Relaxed point defects in ZrO2 (Pca21)

Each is one defect in a periodic cell, named by the atoms that it adds and removes. Nearby atoms may have rearranged, and its site needn't be the most stable one. Unless it was free, the lattice is the bulk crystal's, which may come from another functional.

One interstitial Fe atom (FeO64Zr32, charge +4, atomic moments summing to 1.9 μB), loosely relaxed in r2SCAN:
97
Lattice="10.5737 0 0 5.2868 -10.1458 0 5.2868 0 -10.1966" pbc="T T T"
Zr 16.463 -8.937 -10.157
Zr 18.711 -6.184 -10.192
Zr 8.056 -1.377 -10.151
Zr 13.475 -1.237 -10.173
Zr 10.707 -8.922 -10.12
Fe 13.86 -8.724 -9.968
O 12.574 -9.795 -9.139
O 14.987 -9.907 -8.996
O 12 -5.213 -8.904
O 17.316 -5.168 -8.899
O 14.657 -4.952 -8.914
O 9.375 -4.842 -8.902
O 12.293 -0.085 -8.867
O 20.212 -10.088 -8.836
O 13.884 -7.453 -8.662
O 6.162 -2.65 -8.577
O 8.707 -7.305 -8.474
O 16.72 -7.853 -8.398
O 11.342 -2.814 -8.43
O 14.006 -2.299 -8.383
O 8.698 -2.161 -8.385
O 11.305 -7.899 -8.26
Zr 15.756 -6.243 -7.66
Zr 10.381 -6.251 -7.631
Zr 7.803 -3.864 -7.638
Zr 13.032 -3.885 -7.603
Zr 10.471 -1.186 -7.628
Zr 18.455 -8.885 -7.506
Zr 5.09 -1.326 -7.477
Zr 13.056 -8.746 -7.234
O 14.396 -10.051 -6.369
O 6.473 -5.273 -6.372
O 14.449 -4.924 -6.366
O 6.464 -0.104 -6.445
O 9.081 -10.039 -6.255
O 11.766 -5.278 -6.345
O 9.099 -4.907 -6.344
O 11.742 -0.16 -6.345
O 14.826 -7.477 -6.161
O 9.7 -7.37 -5.902
O 7.084 -2.827 -5.932
O 9.803 -2.256 -5.893
O 17.642 -7.901 -5.815
O 12.448 -2.894 -5.845
O 4.482 -2.261 -5.761
O 12.324 -7.888 -5.593
Zr 15.945 -8.976 -5.125
Zr 8.064 -6.259 -5.068
Zr 5.426 -3.936 -5.078
Zr 10.68 -3.897 -5.085
Zr 8.06 -1.237 -5.106
Zr 10.609 -8.99 -5.023
Zr 13.353 -6.187 -5.049
Zr 13.291 -1.249 -5.026
O 6.657 -0.224 -3.864
O 14.6 -9.973 -3.827
O 11.939 -5.302 -3.793
O 6.68 -5.243 -3.815
O 9.333 -4.928 -3.81
O 14.598 -4.892 -3.82
O 11.915 -0.189 -3.834
O 9.284 -9.988 -3.71
O 13.972 -7.291 -3.355
O 5.975 -7.929 -3.321
O 8.638 -7.3 -3.286
O 5.996 -2.875 -3.293
O 11.285 -2.863 -3.325
O 8.639 -2.218 -3.343
O 11.228 -8.025 -3.18
O 3.339 -2.204 -3.23
Zr 7.672 -8.982 -2.648
Zr 13.077 -8.997 -2.618
Zr 10.412 -6.297 -2.555
Zr 7.773 -3.866 -2.57
Zr 13.014 -3.91 -2.576
Zr 5.104 -6.252 -2.539
Zr 5.144 -1.229 -2.549
Zr 10.397 -1.171 -2.536
O 6.509 -5.226 -1.281
O 3.867 -4.851 -1.275
O 9.184 -4.887 -1.294
O 6.556 -0.229 -1.278
O 14.417 -9.941 -1.23
O 11.765 -5.303 -1.244
O 1.145 -0.147 -1.25
O 8.979 -9.856 -1.143
O 7.267 -7.862 -0.753
O 12.643 -7.866 -0.844
O 12.473 -2.928 -0.809
O 9.858 -2.239 -0.796
O 4.661 -7.214 -0.72
O 7.229 -2.885 -0.742
O 4.551 -2.138 -0.725
O 9.796 -7.422 -0.606
Zr 8.043 -6.012 -0.048
Zr 10.747 -3.889 -0.016
Zr 5.453 -3.843 -0.006

One interstitial Fe atom (FeO64Zr32), loosely relaxed in r2SCAN:
97
Lattice="10.5737 0 0 5.2868 -10.1458 0 5.2868 0 -10.1966" pbc="T T T"
Zr 10.826 -8.963 -10.153
Zr 16.222 -8.954 -10.173
Zr 16.05 -3.872 -10.194
Zr 10.716 -3.838 -10.195
Zr 8.059 -1.131 -10.155
Fe 13.847 -8.601 -10.018
O 14.678 -9.947 -8.921
O 19.921 -9.943 -8.907
O 17.287 -5.276 -8.92
O 11.979 -5.24 -8.907
O 9.356 -4.869 -8.914
O 14.628 -4.879 -8.917
O 12.045 -0.2 -8.893
O 6.584 -0.381 -8.822
O 13.901 -7.333 -8.506
O 16.618 -7.948 -8.356
O 8.64 -7.248 -8.365
O 11.28 -2.874 -8.359
O 8.641 -2.196 -8.354
O 13.92 -2.204 -8.371
O 11.252 -7.972 -8.344
O 5.967 -2.956 -8.319
Zr 15.699 -6.256 -7.671
Zr 12.977 -9.04 -7.646
Zr 18.387 -8.964 -7.625
Zr 10.402 -6.253 -7.643
Zr 7.761 -3.892 -7.645
Zr 13.045 -3.882 -7.631
Zr 5.084 -1.221 -7.626
Zr 10.415 -1.189 -7.634
O 14.423 -9.985 -6.371
O 6.495 -5.291 -6.372
O 11.782 -5.262 -6.361
O 9.143 -4.894 -6.366
O 14.428 -4.908 -6.376
O 11.789 -0.194 -6.37
O 9.143 -9.984 -6.342
O 6.479 -0.207 -6.323
O 15.125 -7.288 -5.898
O 7.229 -7.974 -5.799
O 12.487 -7.944 -5.821
O 9.85 -7.277 -5.835
O 7.226 -2.908 -5.8
O 12.506 -2.892 -5.815
O 4.561 -2.225 -5.79
O 9.869 -2.199 -5.819
Zr 10.74 -8.955 -5.079
Zr 16.004 -8.965 -5.14
Zr 8.093 -6.261 -5.101
Zr 13.375 -6.266 -5.097
Zr 5.446 -3.913 -5.101
Zr 10.729 -3.897 -5.091
Zr 8.083 -1.195 -5.095
Zr 13.378 -1.207 -5.086
O 9.357 -9.966 -3.802
O 14.65 -9.96 -3.83
O 6.72 -5.253 -3.813
O 12.005 -5.258 -3.813
O 9.356 -4.888 -3.82
O 14.654 -4.892 -3.813
O 6.721 -0.183 -3.81
O 11.983 -0.198 -3.841
O 11.305 -7.953 -3.268
O 5.992 -7.94 -3.338
O 8.67 -7.27 -3.3
O 13.955 -7.268 -3.297
O 5.993 -2.856 -3.276
O 11.28 -2.879 -3.276
O 3.349 -2.183 -3.253
O 8.644 -2.174 -3.263
Zr 7.74 -8.956 -2.639
Zr 13.098 -8.973 -2.571
Zr 7.765 -3.86 -2.563
Zr 5.139 -6.264 -2.532
Zr 10.424 -6.261 -2.549
Zr 13.047 -3.882 -2.54
Zr 5.13 -1.186 -2.539
Zr 10.424 -1.171 -2.545
O 14.47 -9.946 -1.274
O 11.805 -5.257 -1.265
O 6.49 -5.184 -1.278
O 3.868 -4.862 -1.267
O 9.177 -4.824 -1.292
O 1.232 -0.157 -1.292
O 6.563 -0.213 -1.281
O 9.116 -9.858 -1.243
O 7.176 -7.787 -0.898
O 12.572 -7.921 -0.773
O 4.606 -7.251 -0.711
O 9.876 -7.241 -0.714
O 1.917 -2.861 -0.729
O 7.227 -2.872 -0.71
O 9.884 -2.172 -0.709
O 4.57 -2.138 -0.719
Zr 13.415 -6.236 -0.002
Zr 8.075 -6.094 -0.029
Zr 8.131 -1.172 -0.011

One interstitial Fe atom (FeO64Zr32, charge -2), loosely relaxed in r2SCAN:
97
Lattice="10.5737 0 0 5.2868 -10.1458 0 5.2868 0 -10.1966" pbc="T T T"
Zr 13.348 -6.103 -10.166
Zr 10.704 -3.842 -10.186
Zr 10.924 -8.95 -10.103
Fe 13.608 -8.451 -10.007
O 14.589 -9.894 -8.982
O 19.893 -9.938 -8.935
O 11.942 -5.251 -8.866
O 17.273 -5.276 -8.917
O 9.326 -4.858 -8.909
O 14.621 -4.832 -8.908
O 11.98 -0.216 -8.933
O 6.579 -0.404 -8.83
O 16.576 -7.97 -8.39
O 8.644 -2.179 -8.369
O 13.902 -2.181 -8.355
O 8.605 -7.227 -8.341
O 13.948 -7.228 -8.33
O 5.958 -2.957 -8.315
O 11.271 -2.876 -8.334
O 11.177 -7.981 -8.227
Zr 12.963 -8.987 -7.652
Zr 18.351 -8.972 -7.68
Zr 15.697 -6.259 -7.661
Zr 7.751 -3.878 -7.655
Zr 10.388 -1.166 -7.668
Zr 10.374 -6.225 -7.619
Zr 13.042 -3.874 -7.621
Zr 5.081 -1.203 -7.641
O 9.143 -9.962 -6.385
O 14.442 -9.975 -6.405
O 6.506 -5.271 -6.353
O 9.135 -4.879 -6.358
O 14.435 -4.884 -6.355
O 11.802 -0.2 -6.39
O 11.785 -5.257 -6.338
O 6.482 -0.199 -6.33
O 7.239 -7.963 -5.858
O 12.511 -7.945 -5.76
O 15.161 -7.267 -5.835
O 9.866 -7.242 -5.795
O 7.235 -2.889 -5.811
O 12.52 -2.891 -5.798
O 4.581 -2.213 -5.791
O 9.883 -2.191 -5.828
Zr 16.046 -8.957 -5.132
Zr 10.74 -8.945 -5.095
Zr 8.088 -6.274 -5.09
Zr 13.403 -6.261 -5.079
Zr 5.459 -3.912 -5.084
Zr 10.741 -3.885 -5.079
Zr 8.104 -1.181 -5.122
Zr 13.389 -1.178 -5.098
O 9.389 -9.996 -3.876
O 14.658 -9.957 -3.858
O 6.754 -5.275 -3.793
O 12.025 -5.259 -3.802
O 9.37 -4.892 -3.822
O 14.69 -4.918 -3.795
O 6.743 -0.189 -3.827
O 12.003 -0.215 -3.826
O 6 -7.941 -3.376
O 8.684 -7.287 -3.309
O 13.952 -7.264 -3.254
O 6.023 -2.914 -3.28
O 11.283 -2.893 -3.261
O 3.372 -2.214 -3.287
O 8.649 -2.183 -3.285
O 11.299 -7.977 -3.245
Zr 13.107 -8.98 -2.565
Zr 10.411 -6.269 -2.552
Zr 5.171 -1.186 -2.598
Zr 10.429 -1.157 -2.566
Zr 7.802 -8.97 -2.507
Zr 5.172 -6.306 -2.497
Zr 7.782 -3.87 -2.544
Zr 13.066 -3.882 -2.524
O 9.322 -10.046 -1.388
O 14.486 -9.962 -1.309
O 11.8 -5.285 -1.259
O 6.47 -5.15 -1.265
O 3.853 -4.887 -1.256
O 9.194 -4.84 -1.294
O 1.241 -0.226 -1.299
O 6.604 -0.238 -1.304
O 7.069 -7.699 -0.994
O 12.539 -7.956 -0.752
O 4.577 -7.255 -0.672
O 9.828 -7.273 -0.739
O 1.922 -2.882 -0.725
O 7.244 -2.877 -0.689
O 4.578 -2.197 -0.74
O 9.878 -2.183 -0.717
Zr 10.824 -8.992 -0.047
Zr 13.395 -6.263 -0.005
Zr 10.764 -3.876 -0.008
Zr 8.14 -1.16 -0.031
Zr 2.798 -1.086 -0.022

One interstitial Fe atom (FeO64Zr32, charge -1, atomic moments summing to 1.1 μB), loosely relaxed in r2SCAN:
97
Lattice="10.5737 0 0 5.2868 -10.1458 0 5.2868 0 -10.1966" pbc="T T T"
Zr 16.169 -8.978 -10.191
Zr 13.351 -6.117 -10.19
Zr 10.712 -3.842 -10.189
Zr 8.071 -1.124 -10.182
Zr 10.877 -8.962 -10.142
Fe 13.754 -8.549 -10.057
O 14.641 -9.957 -8.93
O 19.91 -9.937 -8.923
O 17.275 -5.279 -8.92
O 11.958 -5.248 -8.888
O 9.341 -4.866 -8.912
O 14.619 -4.845 -8.913
O 12.019 -0.215 -8.907
O 6.587 -0.383 -8.829
O 16.603 -7.964 -8.361
O 13.941 -7.249 -8.376
O 8.64 -2.2 -8.357
O 13.912 -2.187 -8.355
O 11.237 -7.967 -8.31
O 8.626 -7.238 -8.35
O 5.963 -2.954 -8.32
O 11.275 -2.882 -8.345
Zr 15.691 -6.257 -7.666
Zr 12.988 -9.001 -7.649
Zr 18.375 -8.969 -7.65
Zr 10.392 -6.239 -7.636
Zr 7.753 -3.891 -7.649
Zr 13.045 -3.881 -7.631
Zr 5.087 -1.209 -7.636
Zr 10.405 -1.189 -7.644
O 9.152 -9.974 -6.365
O 14.437 -9.977 -6.382
O 6.503 -5.28 -6.357
O 11.788 -5.26 -6.351
O 9.143 -4.885 -6.363
O 14.435 -4.888 -6.36
O 11.801 -0.201 -6.384
O 6.488 -0.199 -6.331
O 15.15 -7.269 -5.855
O 7.24 -7.974 -5.821
O 12.503 -7.94 -5.789
O 9.863 -7.26 -5.82
O 7.23 -2.899 -5.802
O 12.512 -2.895 -5.806
O 4.573 -2.216 -5.789
O 9.874 -2.193 -5.812
Zr 16.02 -8.966 -5.148
Zr 10.747 -8.948 -5.091
Zr 8.091 -6.265 -5.1
Zr 13.392 -6.261 -5.086
Zr 5.456 -3.91 -5.085
Zr 10.733 -3.893 -5.086
Zr 8.088 -1.185 -5.106
Zr 13.386 -1.197 -5.102
O 9.364 -9.975 -3.845
O 14.651 -9.958 -3.844
O 6.737 -5.261 -3.799
O 12.014 -5.258 -3.808
O 9.362 -4.891 -3.819
O 14.672 -4.903 -3.799
O 6.723 -0.185 -3.816
O 11.986 -0.206 -3.847
O 5.989 -7.947 -3.369
O 11.3 -7.962 -3.257
O 8.676 -7.284 -3.312
O 13.951 -7.263 -3.269
O 6.002 -2.872 -3.269
O 11.278 -2.888 -3.267
O 3.354 -2.194 -3.27
O 8.641 -2.177 -3.269
Zr 7.751 -8.966 -2.625
Zr 13.099 -8.975 -2.567
Zr 5.132 -1.173 -2.556
Zr 10.419 -1.17 -2.558
Zr 5.157 -6.287 -2.51
Zr 10.412 -6.264 -2.545
Zr 7.767 -3.864 -2.546
Zr 13.054 -3.884 -2.533
O 14.479 -9.956 -1.293
O 9.194 -9.928 -1.315
O 11.8 -5.27 -1.264
O 6.475 -5.166 -1.269
O 3.858 -4.872 -1.26
O 9.177 -4.839 -1.288
O 1.244 -0.187 -1.31
O 6.58 -0.226 -1.29
O 7.109 -7.75 -0.99
O 12.556 -7.939 -0.761
O 4.59 -7.25 -0.689
O 9.858 -7.248 -0.718
O 1.918 -2.876 -0.727
O 7.235 -2.873 -0.693
O 4.575 -2.16 -0.726
O 9.882 -2.177 -0.713
Zr 13.405 -6.251 -0.002
Zr 10.759 -3.876 -0.003
Zr 8.136 -1.165 -0.017

One interstitial Fe atom (FeO64Zr32, charge +1, atomic moments summing to 2.9 μB), loosely relaxed in r2SCAN:
97
Lattice="10.5737 0 0 5.2868 -10.1458 0 5.2868 0 -10.1966" pbc="T T T"
Zr 16.214 -8.969 -10.172
Zr 10.704 -8.94 -10.181
Zr 10.736 -3.861 -10.187
Zr 8.112 -1.258 -10.169
Zr 13.42 -1.197 -10.19
Fe 13.72 -8.637 -9.968
O 14.716 -9.993 -8.896
O 19.972 -9.961 -8.894
O 12.004 -5.23 -8.904
O 17.293 -5.249 -8.911
O 9.37 -4.881 -8.911
O 14.647 -4.858 -8.92
O 6.776 -0.157 -8.903
O 12.076 -0.178 -8.894
O 11.284 -7.951 -8.355
O 16.622 -7.943 -8.364
O 8.659 -7.262 -8.383
O 13.915 -7.279 -8.413
O 6.038 -2.862 -8.385
O 11.31 -2.864 -8.37
O 8.674 -2.219 -8.374
O 13.957 -2.189 -8.352
Zr 15.706 -6.259 -7.663
Zr 18.392 -8.95 -7.611
Zr 10.423 -6.257 -7.639
Zr 7.783 -3.902 -7.635
Zr 13.065 -3.865 -7.622
Zr 5.15 -1.189 -7.638
Zr 10.444 -1.197 -7.618
Zr 13.039 -8.966 -7.5
O 6.504 -5.275 -6.368
O 11.801 -5.26 -6.357
O 9.153 -4.893 -6.359
O 14.451 -4.89 -6.371
O 11.804 -0.188 -6.36
O 9.162 -9.97 -6.342
O 14.443 -9.994 -6.33
O 6.499 -0.184 -6.335
O 15.126 -7.296 -5.885
O 7.231 -7.964 -5.801
O 12.48 -7.935 -5.758
O 9.856 -7.274 -5.831
O 7.231 -2.891 -5.816
O 12.517 -2.89 -5.808
O 4.587 -2.203 -5.827
O 9.873 -2.209 -5.816
Zr 10.721 -8.952 -5.063
Zr 16.02 -8.964 -5.116
Zr 8.098 -6.256 -5.094
Zr 13.397 -6.239 -5.091
Zr 5.457 -3.897 -5.102
Zr 10.737 -3.901 -5.085
Zr 8.102 -1.208 -5.066
Zr 13.395 -1.202 -5.095
O 9.35 -9.962 -3.798
O 14.662 -9.958 -3.802
O 6.721 -5.252 -3.814
O 12.006 -5.27 -3.809
O 9.362 -4.894 -3.813
O 14.658 -4.889 -3.817
O 6.72 -0.183 -3.809
O 11.999 -0.202 -3.827
O 6.005 -7.944 -3.326
O 8.666 -7.27 -3.287
O 13.958 -7.263 -3.289
O 6.016 -2.857 -3.284
O 11.295 -2.881 -3.266
O 3.373 -2.195 -3.27
O 8.665 -2.177 -3.254
O 11.289 -7.966 -3.238
Zr 7.747 -8.962 -2.634
Zr 13.091 -8.964 -2.568
Zr 7.77 -3.862 -2.57
Zr 13.064 -3.896 -2.565
Zr 5.145 -6.26 -2.54
Zr 10.423 -6.266 -2.54
Zr 5.143 -1.178 -2.545
Zr 10.445 -1.173 -2.533
O 14.456 -9.94 -1.253
O 11.802 -5.266 -1.26
O 6.509 -5.197 -1.276
O 3.874 -4.865 -1.269
O 9.19 -4.821 -1.29
O 6.564 -0.217 -1.27
O 1.238 -0.13 -1.26
O 9.146 -9.929 -1.244
O 7.118 -7.788 -0.859
O 12.55 -7.922 -0.761
O 9.824 -7.266 -0.686
O 4.575 -7.242 -0.727
O 1.946 -2.89 -0.747
O 7.255 -2.888 -0.705
O 4.602 -2.173 -0.729
O 9.911 -2.16 -0.7
Zr 13.4 -6.226 0
Zr 8.094 -6.056 -0.029
Zr 10.767 -3.874 -0.004

One interstitial Fe atom (FeO64Zr32, charge +3, atomic moments summing to 1 μB), loosely relaxed in r2SCAN:
97
Lattice="10.5737 0 0 5.2868 -10.1458 0 5.2868 0 -10.1966" pbc="T T T"
Zr 16.38 -8.958 -10.177
Zr 18.699 -6.203 -10.192
Zr 8.08 -1.316 -10.193
Zr 13.46 -1.229 -10.181
Zr 10.712 -8.932 -10.133
Fe 13.831 -8.702 -9.949
O 12.482 -9.881 -9.098
O 14.933 -9.904 -8.956
O 11.997 -5.217 -8.901
O 17.309 -5.19 -8.906
O 9.369 -4.853 -8.906
O 14.652 -4.911 -8.918
O 12.236 -0.111 -8.882
O 20.157 -10.067 -8.848
O 13.874 -7.382 -8.581
O 6.104 -2.722 -8.516
O 16.692 -7.874 -8.401
O 8.686 -7.294 -8.45
O 11.318 -2.828 -8.417
O 13.966 -2.264 -8.369
O 8.674 -2.162 -8.402
O 11.275 -7.908 -8.287
Zr 15.733 -6.254 -7.673
Zr 10.387 -6.248 -7.631
Zr 7.794 -3.861 -7.648
Zr 13.03 -3.881 -7.608
Zr 10.453 -1.186 -7.63
Zr 18.428 -8.908 -7.543
Zr 5.081 -1.309 -7.499
Zr 13.044 -8.817 -7.34
O 14.396 -10.031 -6.352
O 6.471 -5.28 -6.375
O 9.1 -4.898 -6.35
O 14.435 -4.916 -6.372
O 6.453 -0.134 -6.423
O 9.086 -10.022 -6.276
O 11.765 -5.267 -6.345
O 11.744 -0.167 -6.35
O 14.944 -7.414 -6.062
O 9.749 -7.334 -5.873
O 7.113 -2.843 -5.907
O 9.808 -2.247 -5.886
O 17.701 -7.93 -5.807
O 12.452 -2.888 -5.837
O 4.492 -2.254 -5.776
O 12.371 -7.905 -5.663
Zr 15.964 -8.965 -5.116
Zr 8.068 -6.258 -5.081
Zr 13.361 -6.211 -5.067
Zr 5.432 -3.936 -5.088
Zr 10.685 -3.897 -5.087
Zr 8.063 -1.229 -5.1
Zr 10.639 -8.978 -5.044
Zr 13.302 -1.232 -5.04
O 6.675 -0.211 -3.854
O 14.618 -9.974 -3.818
O 11.954 -5.296 -3.797
O 6.688 -5.244 -3.817
O 9.34 -4.923 -3.812
O 14.611 -4.894 -3.822
O 11.941 -0.191 -3.826
O 9.304 -9.983 -3.739
O 5.989 -7.933 -3.308
O 8.644 -7.289 -3.282
O 13.966 -7.288 -3.339
O 6 -2.869 -3.298
O 11.285 -2.87 -3.313
O 8.645 -2.214 -3.329
O 11.247 -8.008 -3.208
O 3.342 -2.201 -3.236
Zr 7.709 -8.98 -2.633
Zr 13.083 -8.991 -2.607
Zr 10.412 -6.291 -2.557
Zr 7.772 -3.866 -2.569
Zr 13.024 -3.909 -2.571
Zr 5.143 -1.217 -2.554
Zr 5.11 -6.257 -2.538
Zr 10.41 -1.174 -2.537
O 11.77 -5.298 -1.25
O 6.507 -5.228 -1.278
O 3.863 -4.86 -1.274
O 9.186 -4.88 -1.296
O 1.174 -0.157 -1.259
O 6.565 -0.235 -1.283
O 9.039 -9.874 -1.169
O 14.431 -9.94 -1.234
O 7.246 -7.861 -0.752
O 12.608 -7.885 -0.826
O 12.486 -2.913 -0.79
O 9.867 -2.223 -0.777
O 4.639 -7.226 -0.723
O 7.24 -2.897 -0.732
O 4.579 -2.152 -0.737
O 9.774 -7.397 -0.606
Zr 8.059 -6.029 -0.037
Zr 5.447 -3.851 -0.002
Zr 10.752 -3.886 -0.019
